Relaxed surfaces of La2CuGaO6 (R32)

Miller indices refer to the conventional cell with roughly a = 5.5 Å, c = 26.5 Å. A slab's termination, or an adsorbate's site, needn't be the most stable one. Unless it was free, the lattice is the bulk crystal's, which may come from another functional.

A (01-18) slab (8 Cu, 8 Ga, 16 La and 48 O atoms), relaxed in r2SCAN+U with the first 32 atoms held:
80
Lattice="5.5294 0 0 0 15.53 0 0 0 26.2282" pbc="T T F"
Ga 0 5.76 11.738
Cu 0 9.646 11.744
La 2.765 15.444 11.706
O 5.188 15.483 11.742
Ga 0 1.895 11.765
O 0.331 3.828 11.751
La 2.765 3.828 11.751
La 2.765 7.741 11.796
O 5.188 7.702 11.761
O 0.318 11.593 11.751
La 2.765 11.593 11.751
Cu 0 13.539 11.759
O 1.543 5.991 12.945
O 1.563 13.742 12.946
O 3.981 2.095 12.951
O 3.988 9.85 12.958
O 1.217 1.623 13.277
O 4.328 5.505 13.282
O 1.224 9.398 13.271
O 4.307 13.256 13.283
La 0 11.507 14.432
Ga 2.765 1.822 14.464
La 0 3.804 14.522
O 2.423 3.765 14.487
Cu 2.765 5.709 14.469
La 0 7.655 14.477
O 3.082 7.655 14.477
Cu 2.765 9.602 14.484
O 2.423 11.546 14.467
Ga 2.765 13.488 14.49
La 0 15.42 14.477
O 3.096 15.42 14.477
O 1.14 1.857 8.025
O 4.592 5.753 8.037
O 0.98 9.662 8.04
O 4.607 13.559 8.054
Cu 2.706 1.958 8.989
La 0.116 3.893 8.986
O 2.53 3.918 9.041
O 2.971 7.777 8.99
La 5.498 7.808 9.012
O 2.587 11.646 9.031
Cu 2.97 13.584 9.014
La 0.02 0.035 9.067
O 3.028 0.016 9.107
Ga 3.014 5.82 9.057
Ga 2.56 9.684 9.052
La 0.056 11.702 9.054
O 4.316 2.137 10.033
O 1.24 5.987 10.089
O 4.299 9.859 10.06
O 1.268 13.737 10.139
O 4.005 13.355 10.647
O 1.52 1.689 10.678
O 3.941 5.627 10.69
O 1.61 9.506 10.698
O 4.375 9.742 15.53
O 1.177 13.621 15.538
O 4.285 2.029 15.551
O 1.24 5.893 15.582
O 4.033 5.511 16.089
O 4.004 13.261 16.139
O 1.551 1.581 16.195
O 1.534 9.389 16.169
O 0.264 3.701 17.121
Cu 5.471 1.76 17.24
La 2.784 3.683 17.162
Cu 0.205 5.664 17.214
La 2.821 7.546 17.174
O 5.351 7.602 17.197
Ga 5.325 9.564 17.176
La 2.733 11.44 17.216
O 0.207 11.471 17.239
Ga 0.249 13.428 17.172
O 5.295 15.33 17.188
La 2.881 15.355 17.243
O 3.905 1.861 18.203
O 1.843 5.689 18.175
O 3.746 9.586 18.189
O 1.828 13.495 18.191

A (11-20) slab (8 Cu, 8 Ga, 16 La and 48 O atoms), relaxed in r2SCAN+U with the first 32 atoms held:
80
Lattice="9.3974 0 0 -3.2534 9.0076 0 0 0 26.3798" pbc="T T F"
O 6.234 2.264 11.466
O -0.09 6.743 11.466
La 4.699 0 11.807
Cu 7.807 1.123 11.807
La 1.484 2.233 11.807
Ga 4.638 3.372 11.807
La -1.627 4.504 11.807
Ga 1.506 5.635 11.807
La 4.66 6.774 11.807
Cu -1.663 7.885 11.807
O 0 0 12.125
O 3.072 4.504 12.138
O 3.983 1.982 13.024
O -0.907 2.511 13.03
O -2.347 6.497 13.03
O 2.161 7.026 13.024
O 5.527 4.221 13.349
O 0.617 4.786 13.349
O 6.953 0.274 13.37
O -0.809 8.734 13.37
O 1.537 2.239 14.23
O 4.607 6.768 14.23
La 0 0 14.572
Ga 3.132 1.131 14.572
La 6.286 2.271 14.572
Cu -0.037 3.381 14.572
La 3.072 4.504 14.572
Cu 6.181 5.627 14.572
La -0.142 6.737 14.572
Ga 3.012 7.876 14.572
O 4.699 0 14.903
O -1.627 4.504 14.889
O 5.275 4.234 8.046
O 0.862 4.773 8.044
O 7.208 0.389 8.053
O -1.07 8.619 8.053
O 1.554 2.23 8.721
O 4.605 6.795 8.719
La 6.142 9.003 8.879
Cu 0.059 3.426 9.011
La 3.067 4.499 8.955
Cu 6.083 5.58 9.015
Ga 2.995 0.953 9.094
La 6.287 2.327 9.057
La -0.144 6.679 9.057
Ga 3.146 8.053 9.094
O -1.626 4.5 9.25
O 1.443 9.002 9.222
O 8.663 2.024 10.084
O 3.856 2.468 10.084
O 2.292 6.534 10.082
O -2.516 6.979 10.091
O 2.346 0.292 10.752
O 0.755 4.255 10.762
O 5.389 4.753 10.759
O 3.796 8.716 10.752
O 3.867 2.536 15.642
O 2.296 6.483 15.645
O -2.473 6.981 15.639
O 8.645 2.03 15.652
O 2.346 0.208 16.248
O 3.837 8.834 16.218
O 0.747 4.287 16.276
O 5.381 4.74 16.389
O 6.216 2.285 17.14
O -0.053 6.715 17.162
Cu 7.87 1.227 17.317
Ga 4.469 3.246 17.311
La -1.625 4.549 17.294
Ga 1.691 5.805 17.31
O 0.016 0.006 17.432
La 4.716 0.023 17.363
La 1.48 2.225 17.408
La 4.719 6.86 17.423
Cu -1.689 7.834 17.354
O 2.994 4.458 17.62
O 3.677 1.879 18.331
O -0.716 2.544 18.313
O 6.884 6.523 18.349
O 2.519 7.169 18.318

A (10-11) slab (6 Cu, 6 Ga, 12 La and 36 O atoms), relaxed in r2SCAN+U with the first 23 atoms held:
60
Lattice="5.5294 0 0 -2.7647 8.9816 0 0 0 29.4909" pbc="T T F"
O -1.222 6.899 12.246
O -0.341 2.452 12.532
La 2.765 2.404 12.553
O 1.563 7.004 12.828
Cu 0 8.169 13.134
O 1.224 0.377 13.451
La 0 4.916 13.722
O 3.096 4.916 13.722
O 3.988 0.474 13.992
Cu 0 1.664 14.309
O 1.563 2.829 14.616
O -0.341 7.38 14.911
La 2.765 7.428 14.89
O 4.307 2.934 15.197
Ga 2.765 4.128 15.486
O 1.217 5.291 15.796
O 0.318 0.851 16.078
La 2.765 0.851 16.078
O -1.548 5.393 16.36
Ga 0 6.555 16.67
O 1.543 7.75 16.959
O 2.423 3.303 17.245
La 0 3.255 17.266
O 2.498 2 7.911
La 0.199 1.62 8.162
O -1.672 5.998 8.222
Cu 2.709 7.351 8.556
O 1.428 8.661 8.62
O 0.381 4.006 8.99
La 2.789 4.062 9.073
O -1.47 8.67 9.219
Cu 2.832 0.847 9.534
O 4.319 2.033 10.01
La -0.157 6.608 10.02
O 2.217 6.53 10.24
O 1.484 1.983 10.489
Ga 0.035 3.336 10.795
O 4.049 4.539 11.085
O 0.325 8.951 11.335
La 5.504 0.005 11.408
O 1.314 4.441 11.708
Ga 2.748 5.718 11.977
O -1.171 7.862 17.587
Cu 5.514 0.032 17.803
O 4.075 1.211 18.047
La 2.835 5.796 18.426
O 0.404 5.658 18.49
O 1.189 1.488 18.753
Cu 2.742 2.563 18.981
O 4.133 3.711 19.21
O 2.318 8.189 19.456
La -0.128 8.51 19.766
Ga 0.122 5.423 20.419
O -1.524 6.274 20.498
O 3.078 1.702 20.571
La -0.057 1.934 20.813
O 0.944 3.906 20.806
Ga 2.753 7.468 21.206
O 1.051 6.844 21.271
O -1.89 8.932 21.717

A (10-10) slab (14 Cu, 14 Ga, 28 La and 84 O atoms), relaxed in r2SCAN+U:
140
Lattice="5.5294 0 0 0 26.5158 0 0 0 26.2632" pbc="T T F"
O 1.641 12.899 7.698
O 3.769 6.372 7.844
O 3.843 15.461 7.835
O 3.61 19.646 7.765
O 1.82 26.276 7.899
La 2.633 10.864 8.206
La 2.817 17.513 8.191
Ga 2.624 14.265 8.296
La 2.784 4.351 8.435
O 4.933 11.186 8.418
Cu 2.884 1.074 8.538
O 0.531 4.619 8.529
Cu 2.676 7.665 8.471
O 0.466 17.801 8.496
La 2.837 24.311 8.545
O 1.235 8.84 8.623
O 5.108 24.485 8.627
Ga 2.785 20.944 8.655
O 1.433 22.162 8.741
O 4.287 2.267 8.778
O 1.46 15.411 9.318
O 3.939 8.827 9.355
O 1.58 2.118 9.46
O 4.132 21.925 9.49
La 5.391 6.667 9.726
La 0.062 13.135 9.707
Cu 5.468 9.945 9.808
Cu 0.018 16.516 9.76
Ga 0.042 3.331 9.857
O 3.206 13.363 9.899
La 5.431 19.695 9.898
Ga 0.037 23.142 9.909
La 0.201 26.502 9.853
O 2.273 6.62 10.021
O 3.249 26.441 10.078
O 4.101 17.552 10.234
O 2.282 19.961 10.213
O 1.562 11.055 10.264
O 4.059 4.488 10.43
O 1.52 24.324 10.529
O 4.285 10.987 11.036
O 1.373 4.245 11.094
O 1.414 17.686 11.13
O 5.125 15.369 11.203
O 4.205 24.113 11.163
O 0.358 8.827 11.439
Ga 2.782 12.169 11.418
La 2.742 15.511 11.434
O 5.198 2.189 11.488
La 2.749 8.83 11.526
La 2.821 2.15 11.589
Ga 2.791 5.482 11.561
Cu 2.776 18.787 11.639
O 0.365 22.095 11.591
La 2.766 22.082 11.648
Cu 2.813 25.366 11.652
O 1.192 13.176 11.906
O 4.278 6.7 11.965
O 1.289 0.029 12.1
O 4.275 19.847 12.076
O 1.545 6.553 12.643
O 3.967 13.285 12.561
O 4.057 26.457 12.693
O 1.376 19.851 12.918
O 2.401 11.025 13.001
Ga 5.526 14.305 12.996
La 0.091 4.419 13.132
O 3.227 4.419 13.132
Cu 0.024 7.719 13.086
La 5.527 10.991 13.101
La 0.098 17.677 13.132
O 3.22 17.677 13.132
Cu 0.024 1.119 13.178
La 5.528 24.363 13.164
O 1.375 15.503 13.346
Ga 5.526 21.049 13.268
O 2.402 24.328 13.263
O 1.546 2.284 13.621
O 4.058 8.897 13.571
O 3.967 22.069 13.703
O 1.289 8.808 14.164
O 4.274 15.507 14.189
O 4.278 2.139 14.3
O 1.192 22.177 14.358
Cu 2.813 9.988 14.613
La 2.765 13.272 14.617
Cu 2.776 16.566 14.626
La 2.749 0.007 14.739
Ga 2.791 3.356 14.703
La 2.821 6.687 14.675
O 0.364 13.258 14.673
O 0.358 0.01 14.825
O 5.198 6.649 14.777
La 2.742 19.843 14.831
Ga 2.782 23.184 14.846
O 4.205 11.241 15.102
O 1.414 17.668 15.134
O 5.125 19.985 15.061
O 1.372 4.593 15.17
O 4.285 24.367 15.228
O 1.52 11.03 15.735
O 4.059 4.35 15.835
O 4.101 17.801 16.03
O 1.562 24.299 16
O 2.282 15.393 16.051
O 2.273 2.217 16.243
O 3.249 8.912 16.186
Ga 0.042 5.507 16.407
La 0.201 8.851 16.411
Ga 0.037 12.211 16.355
La 5.431 15.659 16.367
O 3.206 21.991 16.365
La 5.391 2.171 16.538
Cu 0.019 18.837 16.503
Cu 5.468 25.408 16.456
La 0.062 22.218 16.558
O 1.58 6.72 16.804
O 4.132 13.428 16.775
O 3.939 0.011 16.91
O 1.461 19.942 16.946
O 4.288 6.571 17.486
O 1.433 13.192 17.523
O 1.234 -0.002 17.641
O 5.108 10.868 17.638
Ga 2.785 14.41 17.61
O 0.531 4.218 17.735
Cu 2.884 7.763 17.726
La 2.837 11.043 17.719
Cu 2.676 1.173 17.793
La 2.784 4.487 17.83
O 0.467 17.552 17.768
O 4.933 24.167 17.847
Ga 2.624 21.088 17.969
La 2.818 17.841 18.073
La 2.633 24.49 18.058
O 3.768 2.466 18.42
O 1.82 9.077 18.365
O 3.843 19.893 18.431
O 3.61 15.708 18.499
O 1.641 22.455 18.566
